Relaxed structures: amorphous Al46Ca25B19Si10 oxide

A learned potential made each cell by melting and quenching, and DFT then relaxed it at 0 K.

A cell of the glass, with its volume free (Al18B8Ca10O57Si4), relaxed in r2SCAN+rVV10:
97
Lattice="10.642 0 0 0 10.642 0 0 0 10.642" pbc="T T T"
O 9.176 0.712 0.112
B 5.077 9.458 0.072
O 4.357 8.364 0.281
O 2.693 0.678 0.402
B 10.129 7.909 0.452
O 7.088 6.649 0.747
O 1.086 3.134 0.796
Al 1.478 4.819 0.797
O 8.814 8.326 0.923
O 0.541 8.599 0.916
O 4.983 10.619 0.871
B 3.933 0.879 1.005
Al 6.562 4.974 1.146
O 3.088 5.669 1.122
O 7.81 3.782 1.336
B 7.631 7.667 1.491
Ca 0.391 0.177 1.569
Ca 2.579 8.061 1.6
Ca 7.654 10.433 1.59
O 0.373 5.728 1.802
O 4.062 1.874 1.919
O 5.183 5.18 2.241
B 3.831 5.336 2.253
O 7.132 8.366 2.514
Al 8.282 3.306 2.915
O 1.436 1.499 3.143
O 8.078 1.562 3.068
O 3.037 9.992 3.056
Al 3.128 1.128 3.237
Si 10.311 5.459 3.23
O 9.588 10.21 3.201
O 10.019 3.78 3.318
O 3.177 5.13 3.442
O 8.806 6.042 3.47
O 2.756 7.867 3.906
Ca 5.01 3.618 4.038
O 7.154 4.022 3.975
Al 0.49 2.564 4.09
B 3.191 9.15 4.146
Si 8.918 0.685 4.188
Ca 8.767 8.331 4.183
O 0.625 6.047 4.393
O 4.233 1.532 4.502
Al 2.373 6.242 4.583
O 9.901 1.673 4.992
Al 7.678 5.345 4.984
O 7.972 10.471 5.178
O 1.34 3.39 5.286
O 3.735 9.598 5.343
O 6.122 6.036 5.645
Al 4.289 0.579 5.927
O 8.51 6.79 5.853
O 4.167 3.933 6.02
O 3.093 6.336 6.131
O 8.258 4.321 6.329
Al 2.657 3.211 6.365
O 10.256 8.151 6.416
B 9.69 6.876 6.552
O 3.014 1.511 6.83
Al 4.567 5.495 6.78
Al 6.729 7.16 6.922
Al 7.493 10.477 6.867
O 5.747 0.355 6.952
Ca 10.22 3.472 6.986
O 1.336 9.992 7.04
Ca 3.346 8.278 7.202
O 7.35 8.774 7.246
O 10.239 5.956 7.398
O 1.747 3.845 7.745
O 5.12 7.069 7.71
Si 0.415 8.853 7.66
O 6.085 4.084 7.823
Si 7.638 4.576 7.832
Al 2.206 0.497 8.01
O 8.476 0.812 7.977
O 7.546 6.185 8.216
O 1.4 7.752 8.351
O 3.785 4.971 8.488
O 3.638 10.281 8.53
Al 5.264 0.283 8.696
O 8.705 3.797 8.763
B 2.532 4.306 8.814
O 10.01 9.395 8.767
Al 0.509 6.326 8.873
Al 9.763 0.463 9.124
O 0.894 1.189 9.086
Al 4.931 3.514 9.118
Ca 8.047 8.063 9.316
O 5.528 1.846 9.366
O 3.11 3.123 9.576
O 1.588 5.192 9.67
O 6.08 9.617 9.737
Ca 4.881 6.443 9.867
Ca 7.653 2.493 10.104
O 10.063 6.972 10.096
Al 1.904 2.115 10.347
O 5.75 4.41 10.382

A cell of the glass, with its volume free (Al19B7Ca10O57Si4), relaxed in r2SCAN+rVV10:
97
Lattice="10.4366 0 0 0 10.4366 0 0 0 10.4366" pbc="T T T"
O 4.669 4.119 0.025
O 5.944 2.049 0.103
Ca 7.951 8.365 0.467
O 2.417 2.682 0.584
B 5.565 3.237 0.606
O 7.78 6.06 0.677
Al 7.337 1.144 0.76
Al 2.957 4.306 0.8
O 0.299 7.088 1.014
O 1.089 4.69 1.333
O 6.779 10.056 1.429
Ca 0.529 1.355 1.539
O 4.022 7.631 1.476
Ca 4.237 10.01 1.494
Ca 5.629 6.085 1.592
O 6.052 3.661 1.842
O 8.448 1.773 2.006
B 0.293 4.353 2.38
O 3.613 4.634 2.437
O 1.97 0.04 2.573
Al 9.968 6.941 2.583
Ca 2.549 6.646 2.711
O 9.711 5.178 2.788
O 8.586 7.968 2.816
O 0.524 3.171 3.023
Al 4.779 3.532 3.155
Ca 7.903 3.791 3.161
O 4.596 1.804 3.283
Ca 7.867 0.028 3.369
O 6.02 7.667 3.502
B 1.761 0.456 3.815
O 0.722 7.339 3.781
O 4.28 9.645 3.852
Al 7.622 7.574 4.248
O 0.423 0.807 4.263
O 5.731 4.344 4.318
Si 4.82 8.233 4.446
Si 4.439 0.849 4.605
Al 0.175 2.531 4.603
O 3.801 6.991 4.741
O 2.705 0.787 4.78
O 6.118 0.426 4.946
O 8.978 3.021 5.029
O 7.664 6.083 5.076
O 7.795 9.089 5.236
Al 0.864 7.492 5.489
Al 6.366 5.113 5.729
B 6.509 9.793 5.833
O 5.482 8.716 5.875
O 4.464 1.896 5.986
O 0.935 3.001 6.056
O 1.898 8.791 6.053
O 1.627 6.048 6.152
O 9.787 7.773 6.309
Al 3.523 6.12 6.35
Si 8.761 3.681 6.523
Ca 1.347 0.62 6.642
O 7.182 3.856 6.624
O 3.147 4.308 6.646
Al 1.29 4.481 6.919
O 9.638 5.024 6.938
Al 8.58 9.076 6.941
O 5.284 5.796 6.97
Si 3.847 2.884 7.11
B 2.704 8.64 7.151
O 6.98 10.098 7.153
O 3.39 7.509 7.479
Al 9.394 6.678 7.631
O 9.809 10.198 7.552
O 9.088 2.64 7.739
O 2.707 2.087 7.947
O 2.805 9.769 7.936
Ca 5.7 8.042 8.024
Ca 6.777 1.865 8.059
O 5.037 3.333 8.084
O 8.052 7.749 8.131
O 1.024 4.285 8.717
Al 5.462 4.917 8.829
Al 10.057 3.266 9.045
O 0.098 6.848 8.981
Al 9.641 0.353 9.164
O 7.154 4.551 9.329
B 3.122 9.565 9.374
O 0.378 1.695 9.549
Al 2.264 1.793 9.588
O 5.156 6.482 9.618
O 4.437 9.026 9.633
O 8.11 0.936 9.656
O 2.23 8.429 9.845
O 2.826 0.276 10.143
O 9.384 4.521 10.141
Al 0.559 8.181 10.103
B 8.052 5.081 10.209
Al 0.728 5.566 10.159
Al 3.673 7.339 10.177
O 2.577 5.831 10.312
O 9.96 9.538 10.359

A cell of the glass, with its volume free (Al18B8Ca10O57Si4), relaxed in r2SCAN+rVV10:
97
Lattice="10.552 0 0 0 10.552 0 0 0 10.552" pbc="T T T"
O 3.131 1.504 0.218
Al 5.897 2.999 0.206
O 9.293 3.918 0.173
O 4.601 10.092 0.339
O 1.216 9.347 0.847
Al 8.415 10.349 0.887
O 8.562 1.545 0.958
O 1.155 3.107 1.041
O 5.189 6.744 1.02
O 2.227 6.939 0.982
B 4.124 0.748 1.067
O 5.192 1.741 1.243
O 7.627 6.751 1.28
O 10.221 7.186 1.433
O 6.879 3.422 1.58
B 6.371 7.188 1.573
Si 1.067 7.934 1.659
Ca 3.386 3.513 1.787
Ca 1.358 0.775 1.872
Al 8.657 3.243 1.931
Ca 3.923 8.662 2.014
O 3.457 0.388 2.257
B 0.747 3.33 2.376
Al 8.993 6.531 2.537
O 6.109 8.191 2.502
O 8.666 9.875 2.545
Al 6.194 2.107 2.795
O 10.222 2.553 2.775
O 8.742 4.821 2.853
O 1.757 8.212 3.112
O 1.585 4.016 3.161
O 6.254 0.365 3.267
Al 7.281 9.184 3.401
O 4.86 3.068 3.575
O 7.745 2.57 3.727
O 8.171 7.574 3.806
O 10.247 6.746 4.058
Ca 9.183 0.864 4.161
O 1.182 0.173 4.3
Al 7.961 4.236 4.332
O 3.949 5.531 4.304
O 3.925 9.205 4.4
B 9.393 7.693 4.511
Al 2.173 9.215 4.52
Ca 1.672 5.761 4.558
Si 4.863 4.263 4.692
Al 5.308 10.287 4.65
O 6.392 4.85 4.84
Ca 5.626 7.169 4.905
O 6.627 9.21 5.036
O 9.623 8.716 5.363
B 1.138 0.986 5.453
O 9.079 4.579 5.604
O 5.093 0.898 5.887
O 2.233 1.58 5.918
O 10.467 1.156 6.052
O 4.354 3.584 6.128
O 1.796 8.485 6.066
Al 3.818 1.909 6.375
Al 0.153 8.353 6.707
B 9.15 3.941 6.777
O 1.463 5.204 6.751
O 8.527 2.738 6.981
O 5.112 7.338 6.976
B 0.261 5.542 7.275
O 10.302 6.781 7.351
Ca 6.499 1.721 7.467
Al 9.582 1.369 7.553
O 9.934 4.501 7.799
Ca 3.408 8.502 7.81
O 8.163 0.38 7.896
Ca 3.144 4.422 7.959
O 10.358 9.527 7.96
O 3.978 1.773 8.158
Al 6.275 7.532 8.238
O 7.954 7.958 8.403
Al 8.68 9.478 8.676
O 1.994 0.08 8.939
O 1.865 2.88 8.999
O 10.037 2.048 9.127
O 6.382 6.002 9.136
O 5.379 8.838 9.109
Si 2.717 1.508 9.195
O 1.51 7.915 9.193
O 3.482 6.293 9.305
O 6.933 2.631 9.431
Al 0.738 9.505 9.581
Ca 8.663 6.129 9.698
O 1.031 5.293 9.751
Al 0.468 3.552 9.942
Si 1.991 6.565 9.943
Al 8.566 2.447 9.993
Al 4.999 5.794 10.134
B 5.694 9.645 10.174
O 9.556 9.746 10.228
O 4.602 4.127 10.448
O 6.989 9.916 10.499

A cell of the glass, with its volume free (Al20B8Ca11O61Si4), relaxed in r2SCAN+rVV10:
104
Lattice="10.8755 0 0 0 10.8755 0 0 0 10.8755" pbc="T T T"
Al 4.418 4.339 0.002
Ca 2.568 8.33 0.04
Ca 9.412 10.019 0.005
O 3.139 0.007 0.089
O 7.284 7.265 0.287
Al 6.556 2.076 0.404
O 2.893 3.636 0.573
O 10.379 4.688 0.618
O 0.844 7.174 0.574
O 4.812 8.892 0.805
O 0.793 10.078 0.858
O 7.952 2.736 1.244
Al 4.463 10.619 1.187
O 5.616 1.024 1.406
Al 8.014 7.383 1.846
O 9.092 8.738 2.036
Ca 0.573 1.385 2.14
O 4.608 4.552 2.116
Ca 4.719 6.916 2.099
O 9.177 0.642 2.28
Al 2.935 3.642 2.337
Al 10.202 4.798 2.34
O 8.503 5.69 2.328
Ca 0.497 8.352 2.5
Si 8.578 2.161 2.596
O 2.759 1.928 2.761
O 1.387 4.43 2.805
O 2.834 8.316 2.829
O 4.102 10.346 2.91
O 9.869 3.117 2.971
O 6.71 7.357 3.051
O 0.014 6.175 3.333
Al 8.861 10.026 3.275
B 3.855 9.072 3.356
B 4.863 4.495 3.485
B 1.225 5.582 3.568
Ca 5.777 0.752 3.826
O 7.577 2.072 3.846
Al 7.45 5.814 3.825
B 2.681 1.186 3.931
O 7.271 9.907 3.962
O 1.536 0.481 4.118
O 3.71 4.046 4.096
O 5.948 4.961 4.083
O 10.293 9.908 4.24
O 4.682 8.482 4.315
O 2.12 6.034 4.484
Al 6.57 8.464 4.746
O 3.678 1.288 4.926
O 8.522 4.948 5.015
O 7.848 7.097 5.131
Al 0.261 0.041 5.419
Ca 8.741 2.84 5.58
Al 2.864 4.766 5.553
Ca 2.648 8.105 5.718
O 10.805 1.8 5.765
O 1.803 3.285 5.827
B 8.554 6.091 5.786
B 0.476 2.983 6.192
Al 3.238 2.256 6.306
O 4.126 3.766 6.519
O 6.468 8.842 6.462
O 1.375 10.07 6.536
O 10.622 3.884 6.89
O 2.669 5.888 6.883
O 9.117 6.19 6.996
O 9.902 10.381 6.965
O 8.35 1.358 7.224
O 3.785 9.428 7.272
O 0.959 7.71 7.419
B 8.796 0.1 7.542
O 6.203 3.048 7.702
Al 5.451 9.357 7.734
Al 2.615 10.617 7.688
O 2.778 1.463 7.754
Si 5.023 4.114 7.865
O 5.51 5.657 7.925
Al 0.247 9.292 7.936
Al 9.781 4.964 8.136
Si 1.804 6.508 8.086
Ca 8.293 7.828 8.41
Al 7.614 2.425 8.455
O 8.162 10.316 8.56
O 5.791 10.756 8.702
O 8.707 3.715 8.78
O 0.864 5.416 8.926
O 2.957 7.132 9.046
O 5.667 8.082 9.045
O 3.952 4.025 9.103
Al 4.659 6.609 9.12
O 1.565 10.16 9.1
O 10.125 8.787 9.245
B 7.006 10.817 9.4
Ca 1.873 3.171 9.53
O 9.384 6.107 9.51
O 7.332 1.351 9.835
Al 10.846 6.053 10.496
Si 1.566 0.076 10.59
O 0.84 1.496 10.586
O 7.134 9.983 10.601
O 5.989 3.608 10.728
Al 6.189 8.541 10.676
Ca 8.047 4.778 10.824
O 4.597 6.121 10.813

A cell of the glass, with its volume free (Al18B8Ca10O57Si4), relaxed in r2SCAN+rVV10:
97
Lattice="10.5371 0 0 0 10.5371 0 0 0 10.5371" pbc="T T T"
Al 1.885 6.331 0.027
Ca 4.422 3.778 0.246
O 8.397 6.496 0.228
Al 6.751 6.903 0.252
O 0.031 1.481 0.467
Al 8.839 1.765 0.557
O 2.031 4.708 0.667
O 6.645 8.572 0.784
Ca 4.551 0.426 0.884
O 0.7 9.516 0.982
O 5.547 5.957 1.086
O 2.12 7.578 1.27
B 1.896 8.963 1.379
Ca 10.047 7.307 1.512
O 3.316 2.101 1.569
O 8.106 0.606 1.695
O 8.691 2.928 1.921
Ca 4.419 7.926 1.85
Al 7.366 9.591 1.966
O 2.87 9.701 1.979
O 10.321 4.958 2.237
O 5.712 3.457 2.35
Ca 1.377 1.019 2.38
Al 1.637 4.429 2.415
Al 5.998 5.17 2.634
Si 8.95 4.301 2.8
O 8.501 8.584 2.843
O 5.836 10.032 2.789
Al 4.189 2.789 2.924
O 7.749 5.368 2.861
O 3.403 4.357 2.997
Al 8.528 1.728 3.323
O 1.249 3.007 3.425
O 1.745 5.996 3.49
O 5.047 6.229 3.736
O 9.886 0.701 3.93
O 10.212 7.049 3.961
Si 5.791 0.458 4.134
O 4.521 1.47 4.067
O 8.902 3.416 4.241
B 0.554 5.984 4.193
Al 3.403 5.621 4.295
Si 8.976 8.037 4.269
O 7.216 1.209 4.353
O 0.327 4.972 5.029
B 9.817 0.026 5.106
O 7.705 7.471 5.098
Al 1.428 3.355 5.153
O 3.262 7.168 5.233
O 9.61 9.19 5.204
O 5.642 10.057 5.425
Ca 5.371 7.856 5.518
O 2.956 4.301 5.562
O 1.985 1.738 5.859
Al 9.307 4.058 5.925
O 2.042 9.13 5.913
B 7.703 6.388 6.008
B 2.514 7.886 6.101
O 8.795 5.696 6.247
Ca 3.637 0.291 6.288
O 9.875 0.547 6.374
O 0.191 3.242 6.579
O 6.481 6.182 6.553
Ca 7.27 0.924 6.902
Al 0.626 1.604 6.956
O 8.091 3.141 7.033
Al 3.225 4.157 7.284
O 2.186 7.304 7.361
Ca 0.325 8.8 7.423
O 5.218 1.398 7.5
O 4.134 5.675 7.61
O 4.464 8.809 7.635
Al 5.822 5.77 8.091
B 2.799 6.202 8.143
O 1.983 5.021 8.23
O 8.877 7.805 8.311
O 3.765 3.023 8.464
O 7.248 9.596 8.495
O 0.857 1.389 8.628
B 4.779 2.037 8.609
Si 7.984 3.636 8.596
B 8.521 9.09 8.754
O 6.548 4.39 8.863
O 9.241 4.666 8.858
Al 3.183 8.625 8.907
Al 5.705 8.845 8.935
O 6.119 7.117 9.148
O 1.734 9.537 9.053
O 9.503 9.897 9.241
Al 9.314 6.367 9.3
O 3.1 6.855 9.419
Ca 0.724 3.484 9.507
O 8.214 2.373 9.592
Al 0.515 0.078 9.878
O 5.2 1.821 9.875
O 0.335 6.677 9.949
O 4.399 9.148 10.121

A cell of the glass, with its volume free (Al19B7Ca10O57Si4), relaxed in r2SCAN+rVV10:
97
Lattice="10.6539 0 0 0 10.6539 0 0 0 10.6539" pbc="T T T"
Ca 2.254 2.024 0.049
B 0.286 10.168 0.035
O 0.345 0.865 0.185
O 8.715 2.342 0.553
O 6.422 3.565 0.686
O 3.338 0.13 0.751
B 5.085 3.546 0.76
O 0.658 3.359 0.936
O 0.587 9.357 1.097
Al 7.017 9.391 1.232
Al 10.248 2.013 1.28
Al 8.094 6.547 1.272
O 4.736 7.052 1.261
O 8.611 10.088 1.269
Al 3.519 5.741 1.445
O 9.645 7.293 1.606
Ca 2.615 8.584 1.699
O 4.473 4.279 1.792
Ca 0.167 5.304 2.003
Al 9.772 8.972 2.045
O 5.785 10.322 1.972
Ca 7.117 1.637 2.18
O 7.147 7.863 2.168
Al 4.216 0.331 2.281
O 8.21 5.125 2.306
O 2.256 6.374 2.475
Al 5.616 7.297 2.783
O 4.746 1.832 2.917
O 10.344 1.509 2.954
O 2.896 10.339 3.263
Al 4.709 3.497 3.457
Si 7.28 4.885 3.61
O 6.56 3.43 3.672
O 5.989 5.859 3.654
O 4.606 8.222 3.817
O 9.794 9.306 3.78
O 3.072 4.098 3.912
O 7.771 0.64 4.039
Al 9.444 0.347 4.122
O 0.002 4.024 4.257
Al 0.462 2.325 4.379
O 2.196 1.988 4.828
Al 2.823 0.284 4.883
O 8.266 5.218 4.874
Ca 2.172 5.989 4.876
Ca 6.103 1.292 5.135
B 2.992 3.293 5.095
O 4.44 2.935 5.324
Si 4.53 8.694 5.35
O 10.24 1.243 5.421
Si 9.812 4.907 5.383
O 10.54 6.342 5.436
Ca 8.816 7.915 5.507
O 4.458 10.332 5.467
O 3.084 8.082 5.91
O 1.847 10.126 6.117
O 2.394 4.01 6.178
O 5.769 8.053 6.198
O 5.24 5.447 6.541
B 2.047 8.831 6.533
O 6.783 2.867 6.629
Al 5.275 3.741 6.686
O 9.64 4.061 6.753
O 9.239 9.306 7.214
Si 5.875 6.751 7.262
Al 8.306 3.099 7.407
O 1.278 8.218 7.438
Ca 0.258 0.698 7.453
O 7.482 6.578 7.522
Al 2.502 3.562 7.853
O 4.263 3.087 8.007
Al 10.402 8.492 8.197
O 9.104 1.815 8.281
O 1.561 2.273 8.523
O 5.108 7.045 8.623
O 1.662 4.91 8.661
O 7.935 4.142 8.879
O 9.698 7.048 8.943
Al 8.079 5.957 9.085
Ca 8.098 10.496 9.104
O 4.022 0.358 9.156
Al 4.881 1.868 9.174
Ca 10.424 3.459 9.331
O 6.58 1.632 9.366
O 10.585 9.724 9.44
B 1.987 5.635 9.762
B 10.347 6.367 9.959
Al 7.501 2.926 10.116
Al 5.419 7.736 10.187
O 6.605 9.085 10.228
B 3.821 10.168 10.216
O 1.016 6.525 10.286
O 3.898 8.823 10.274
O 7.114 6.517 10.45
O 3.105 5.435 10.455
O 9.546 5.39 10.458
O 4.331 2.756 10.616
